Relaxed structures: I4/mmm CaO2(001) on Pm-3m Ca3PN(100)

4 cells of CaO2(001) on 2 of Ca3PN(100), with [110] along [001]; the film is strained by +1.5% and +1.5% in the plane and −1.2% along its normal. The learned potential PET-MAD placed the film on the substrate, for up to three pairs of terminations. DFT then relaxed up to 6 Å on each side of the interface, with the rest of the substrate held and the rest of the film rigid, and the same atoms of each slab alone.

The interface (54 Ca, 10 N, 48 O and 10 P atoms), relaxed in r2SCAN+rVV10:
122
Lattice="0 4.6974 0 -9.3948 0 0 0 0 57.6" pbc="T T F"
Ca -1.992 2.349 7.087
P -0.387 4.691 7.451
Ca -7.16 4.694 8.73
Ca -9.29 2.343 9.207
N -2.506 2.345 9.341
N -6.971 2.348 9.377
Ca -2.227 4.695 9.608
Ca -4.748 2.348 9.939
Ca -7.264 2.348 11.685
Ca -2.212 2.346 11.783
P -4.595 0.002 11.861
P -0.056 0.003 11.889
Ca -7.046 0 14.087
Ca -2.349 0 14.087
N -7.046 2.349 14.087
Ca -4.697 2.349 14.087
N -2.349 2.349 14.087
Ca 0 2.349 14.087
P -4.697 0 16.436
P 0 0 16.436
Ca -7.046 2.349 16.436
Ca -2.349 2.349 16.436
Ca -7.046 0 18.784
Ca -2.349 0 18.784
N -7.046 2.349 18.784
Ca -4.697 2.349 18.784
N -2.349 2.349 18.784
Ca 0 2.349 18.784
P -4.697 0 21.133
P 0 0 21.133
Ca -7.046 2.349 21.133
Ca -2.349 2.349 21.133
Ca -7.046 0 23.482
Ca -2.349 0 23.482
N -7.046 2.349 23.482
Ca -4.697 2.349 23.482
N -2.349 2.349 23.482
Ca 0 2.349 23.482
P -4.713 0 25.779
Ca -6.894 2.348 25.808
P -9.32 4.696 25.781
Ca -2.534 2.348 25.856
Ca -0.031 2.348 27.685
Ca -6.928 4.696 28.139
N -7.135 2.347 28.188
N -2.295 2.348 28.161
Ca -4.631 2.347 28.33
Ca -2.523 4.697 28.599
P -5.006 4.694 30.284
Ca -6.827 2.348 30.496
O -6.754 4.696 30.523
O -0.223 0.012 32.528
O -7.2 2.353 32.63
O -2.786 2.354 32.633
Ca -2.866 4.689 33.329
Ca -7.387 4.689 33.398
Ca -0.506 2.333 33.492
Ca -5.027 2.345 33.603
O -5.107 0.01 33.888
O -7.609 2.347 34.045
O -0.581 4.689 33.991
O -2.745 2.348 34.136
O -7.479 0.163 35.84
O -2.696 0.174 35.844
O -0.314 2.474 35.848
O -5.159 2.474 35.858
Ca -5.087 0.049 36.276
Ca -0.377 0.001 36.524
Ca -7.417 2.326 36.717
Ca -2.732 2.338 36.688
O -5.069 2.22 37.305
O -0.371 2.22 37.305
O -7.417 4.569 37.305
O -2.72 4.569 37.305
O -7.416 2.22 39.083
O -2.719 2.22 39.083
O -5.068 4.568 39.083
O -0.37 4.568 39.083
Ca -5.067 2.22 39.833
Ca -0.37 2.22 39.833
Ca -7.416 4.569 39.833
Ca -2.719 4.569 39.833
O -7.417 2.22 40.582
O -2.72 2.22 40.582
O -5.069 4.569 40.582
O -0.371 4.569 40.582
O -5.068 2.22 42.36
O -0.37 2.22 42.36
O -7.416 4.568 42.36
O -2.719 4.568 42.36
Ca -7.416 2.22 43.11
Ca -2.719 2.22 43.11
Ca -5.067 4.569 43.11
Ca -0.37 4.569 43.11
O -5.069 2.22 43.859
O -0.371 2.22 43.859
O -7.417 4.569 43.859
O -2.72 4.569 43.859
O -7.416 2.22 45.636
O -2.719 2.22 45.636
O -5.068 4.568 45.636
O -0.37 4.568 45.636
Ca -5.158 2.269 46.353
Ca -0.46 2.269 46.353
Ca -7.506 4.617 46.353
Ca -2.809 4.617 46.353
O -7.633 2.338 47.11
O -2.935 2.338 47.11
O -5.284 4.687 47.11
O -0.587 4.687 47.11
O -5.153 2.267 48.911
O -0.455 2.267 48.911
O -7.501 4.616 48.911
O -2.804 4.616 48.911
Ca -7.5 2.271 49.596
Ca -2.802 2.271 49.596
Ca -5.151 4.619 49.596
Ca -0.454 4.619 49.596
O -5.158 2.266 50.417
O -0.46 2.266 50.417
O -7.506 4.615 50.417
O -2.809 4.615 50.417

The strained slab of I4/mmm CaO2(001) alone (24 Ca and 48 O atoms), relaxed in r2SCAN+rVV10:
72
Lattice="0 4.6974 0 -9.3948 0 0 0 0 32" pbc="T T F"
O -7.21 2.32 7.081
O -2.514 2.32 7.081
O -4.86 4.669 7.08
O -0.166 4.669 7.081
Ca -4.912 2.298 7.894
Ca -0.215 2.297 7.895
Ca -7.261 4.646 7.894
Ca -2.563 4.646 7.894
O -7.286 2.295 8.581
O -2.587 2.295 8.581
O -4.937 4.644 8.58
O -0.238 4.644 8.581
O -7.139 0.076 10.37
O -2.443 0.076 10.37
O -4.792 2.426 10.37
O -0.094 2.426 10.37
Ca -7.231 2.323 11.083
Ca -2.534 2.323 11.082
Ca -4.883 4.671 11.088
Ca -0.186 4.671 11.088
O -4.975 2.221 11.833
O -0.278 2.221 11.833
O -7.324 4.57 11.833
O -2.627 4.57 11.833
O -7.323 2.221 13.61
O -2.626 2.221 13.61
O -4.974 4.57 13.61
O -0.277 4.57 13.61
Ca -4.974 2.222 14.361
Ca -0.277 2.222 14.361
Ca -7.323 4.571 14.361
Ca -2.625 4.571 14.361
O -7.324 2.221 15.11
O -2.627 2.221 15.11
O -4.975 4.57 15.11
O -0.278 4.57 15.11
O -4.974 2.221 16.887
O -0.277 2.221 16.887
O -7.323 4.57 16.887
O -2.626 4.57 16.887
Ca -7.323 2.222 17.638
Ca -2.625 2.222 17.638
Ca -4.974 4.571 17.638
Ca -0.277 4.571 17.638
O -4.975 2.221 18.387
O -0.278 2.221 18.387
O -7.324 4.57 18.387
O -2.627 4.57 18.387
O -7.323 2.221 20.164
O -2.626 2.221 20.164
O -4.974 4.57 20.164
O -0.277 4.57 20.164
Ca -5.064 2.27 20.881
Ca -0.367 2.27 20.881
Ca -7.413 4.619 20.881
Ca -2.716 4.619 20.881
O -7.539 2.34 21.638
O -2.842 2.34 21.638
O -5.191 4.689 21.638
O -0.493 4.689 21.638
O -5.059 2.269 23.439
O -0.362 2.269 23.439
O -7.408 4.617 23.439
O -2.711 4.617 23.439
Ca -7.406 2.272 24.124
Ca -2.709 2.272 24.124
Ca -5.058 4.621 24.124
Ca -0.36 4.621 24.124
O -5.064 2.268 24.945
O -0.367 2.268 24.945
O -7.413 4.617 24.945
O -2.716 4.617 24.945

The interface (54 Ca, 10 N, 48 O and 10 P atoms), relaxed in r2SCAN+rVV10:
122
Lattice="0 4.6974 0 -9.3948 0 0 0 0 57.6" pbc="T T F"
Ca -3.041 4.697 7.189
N -2.438 2.343 7.283
Ca -0.342 2.348 7.653
P -9.216 0.001 9.46
Ca -6.713 2.347 9.474
Ca -3.012 2.346 9.48
P -4.734 4.694 9.762
Ca -0.01 2.345 11.567
N -7.024 2.346 11.738
Ca -2.278 4.695 11.745
N -2.355 2.347 11.783
Ca -7.08 4.695 11.764
Ca -4.696 2.343 12.048
P -4.697 0 14.119
P 0 0 14.119
Ca -7.046 2.349 14.119
Ca -2.349 2.349 14.119
Ca -7.046 0 16.468
Ca -2.349 0 16.468
N -7.046 2.349 16.468
Ca -4.697 2.349 16.468
N -2.349 2.349 16.468
Ca 0 2.349 16.468
P -4.697 0 18.816
P 0 0 18.816
Ca -7.046 2.349 18.816
Ca -2.349 2.349 18.816
Ca -7.046 0 21.165
Ca -2.349 0 21.165
N -7.046 2.349 21.165
Ca -4.697 2.349 21.165
N -2.349 2.349 21.165
Ca 0 2.349 21.165
P -4.697 0 23.514
P 0 0 23.514
Ca -7.046 2.349 23.514
Ca -2.349 2.349 23.514
Ca -9.385 2.35 25.614
N -7.038 2.348 25.859
N -2.312 2.349 25.932
Ca -6.981 4.692 25.852
Ca -2.369 4.697 25.894
Ca -4.688 2.35 26.1
P -9.381 4.692 27.883
Ca -7.541 2.317 28.133
P -4.57 0.02 28.232
Ca -1.961 2.338 28.187
Ca -4.913 2.386 30.164
N -7.172 2.403 30.307
Ca -7.808 4.675 30.435
O -6.59 3.015 31.552
O -3.746 1.614 32.152
O -1.073 3.564 32.514
O -8.117 0.967 32.609
Ca -0.88 1.218 33.394
Ca -5.696 1.307 33.42
Ca -3.33 3.587 33.446
O -3.263 1.266 33.533
Ca -7.859 3.488 33.477
O -0.868 3.584 34.005
O -5.575 3.674 33.954
O -7.987 1.186 34.088
O -1.134 1.345 35.821
O -5.553 1.396 35.822
O -8.061 3.7 35.824
O -3.251 3.752 35.818
Ca -5.613 3.667 36.223
Ca -0.946 3.586 36.474
Ca -7.939 1.217 36.668
Ca -3.305 1.214 36.771
O -5.597 1.127 37.282
O -0.9 1.127 37.282
O -7.946 3.475 37.282
O -3.248 3.475 37.282
O -7.945 1.126 39.06
O -3.247 1.126 39.06
O -5.596 3.475 39.06
O -0.899 3.475 39.06
Ca -5.596 1.127 39.81
Ca -0.898 1.127 39.81
Ca -7.944 3.476 39.81
Ca -3.247 3.476 39.81
O -7.946 1.127 40.559
O -3.248 1.127 40.559
O -5.597 3.475 40.559
O -0.9 3.475 40.559
O -5.596 1.126 42.337
O -0.899 1.126 42.337
O -7.945 3.475 42.337
O -3.247 3.475 42.337
Ca -7.944 1.127 43.087
Ca -3.247 1.127 43.087
Ca -5.596 3.476 43.087
Ca -0.898 3.476 43.087
O -5.597 1.127 43.836
O -0.9 1.127 43.836
O -7.946 3.475 43.836
O -3.248 3.475 43.836
O -7.945 1.126 45.614
O -3.247 1.126 45.614
O -5.596 3.475 45.614
O -0.899 3.475 45.614
Ca -5.686 1.175 46.33
Ca -0.989 1.175 46.33
Ca -8.035 3.524 46.33
Ca -3.337 3.524 46.33
O -8.161 1.245 47.088
O -3.464 1.245 47.088
O -5.812 3.594 47.088
O -1.115 3.594 47.088
O -5.681 1.174 48.888
O -0.984 1.174 48.888
O -8.03 3.522 48.888
O -3.332 3.522 48.888
Ca -8.028 1.177 49.574
Ca -3.331 1.177 49.574
Ca -5.679 3.526 49.574
Ca -0.982 3.526 49.574
O -5.686 1.173 50.394
O -0.989 1.173 50.394
O -8.035 3.522 50.394
O -3.337 3.522 50.394
